Relaxed structures from a DFT study of TiCl4 adsorbed on a free monolayer of WS2

They can include metastable forms and reference structures, such as a clean host or a free molecule. Learned potentials proposed many of the starting structures, and made any amorphous part.

A slab (Cl4S32TiW16), relaxed in r2SCAN+rVV10 with the first atom held:
53
Lattice="12.6823 0 0 -6.3411 10.9832 0 0 0 24" pbc="T T F"
S 1.585 0.915 5
S 4.756 0.913 5.001
S 7.926 0.913 5.001
S 11.098 0.915 5
S 0 3.659 5.001
S 3.17 3.66 4.998
S 6.341 3.658 4.998
S 9.513 3.66 4.998
S -1.584 6.406 5.001
S 1.585 6.406 5.001
S 4.754 6.406 4.997
S 7.928 6.406 4.997
S -3.169 9.152 5.001
S 0 9.152 5.003
S 3.17 9.152 5.001
S 6.341 9.152 4.997
W 0 1.829 6.564
W 3.171 1.83 6.562
W 6.341 1.829 6.563
W 9.512 1.83 6.562
W -1.586 4.575 6.562
W 1.586 4.575 6.562
W 4.757 4.575 6.559
W 7.926 4.575 6.559
W -3.17 7.321 6.563
W 0 7.321 6.565
W 3.171 7.321 6.563
W 6.341 7.32 6.558
W -4.756 10.066 6.561
W -1.585 10.067 6.565
W 1.586 10.067 6.565
W 4.756 10.066 6.562
S 1.587 0.913 8.124
S 4.755 0.915 8.126
S 7.927 0.915 8.126
S 11.095 0.913 8.124
S 0 3.662 8.124
S 3.174 3.662 8.122
S 6.341 3.661 8.123
S 9.509 3.662 8.122
S -1.586 6.405 8.126
S 1.587 6.405 8.126
S 4.757 6.405 8.122
S 7.925 6.405 8.122
S 6.341 9.148 8.121
S -3.172 9.151 8.126
S 0 9.152 8.127
S 3.172 9.151 8.126
Cl 1.779 2.813 11.389
Cl 10.914 2.833 11.391
Cl 6.329 10.735 11.385
Ti 0 1.798 12.118
Cl 0 1.793 14.289

A slab (Cl4S32TiW16), relaxed in r2SCAN+rVV10 with the first atom held:
53
Lattice="12.6823 0 0 -6.3411 10.9832 0 0 0 24" pbc="T T F"
S 1.585 0.915 5
S 4.755 0.914 4.999
S 7.926 0.913 4.998
S 11.097 0.914 4.998
S 0 3.661 4.998
S 3.169 3.66 4.999
S 6.34 3.661 4.996
S 9.511 3.661 4.996
S -1.584 6.407 4.998
S 1.585 6.407 5.001
S 4.754 6.407 4.998
S 7.926 6.407 4.996
S -3.171 9.153 4.998
S -0.001 9.152 5.001
S 3.17 9.152 5.001
S 6.34 9.153 4.998
W -0.002 1.831 6.561
W 3.171 1.831 6.562
W 6.341 1.83 6.559
W 9.511 1.83 6.559
W -1.586 4.576 6.559
W 1.585 4.575 6.562
W 4.756 4.576 6.559
W 7.926 4.576 6.559
W -3.171 7.321 6.559
W -0.001 7.322 6.563
W 3.17 7.322 6.563
W 6.341 7.321 6.559
W -4.756 10.066 6.561
W -1.586 10.068 6.562
W 1.585 10.068 6.563
W 4.756 10.068 6.562
S 1.584 0.915 8.122
S 4.758 0.917 8.123
S 7.926 0.917 8.123
S 11.094 0.917 8.122
S -0.004 3.662 8.122
S 3.173 3.662 8.123
S 6.341 3.661 8.121
S 9.511 3.661 8.121
S -1.587 6.406 8.123
S 1.585 6.406 8.126
S 4.757 6.406 8.123
S 7.926 6.406 8.121
S -3.172 9.149 8.122
S 6.341 9.149 8.122
S -0.001 9.153 8.126
S 3.171 9.153 8.126
Cl 1.567 2.97 11.392
Cl -2.989 10.867 11.393
Cl 6.129 10.863 11.39
Ti 1.568 0.911 12.093
Cl 1.568 0.911 14.264
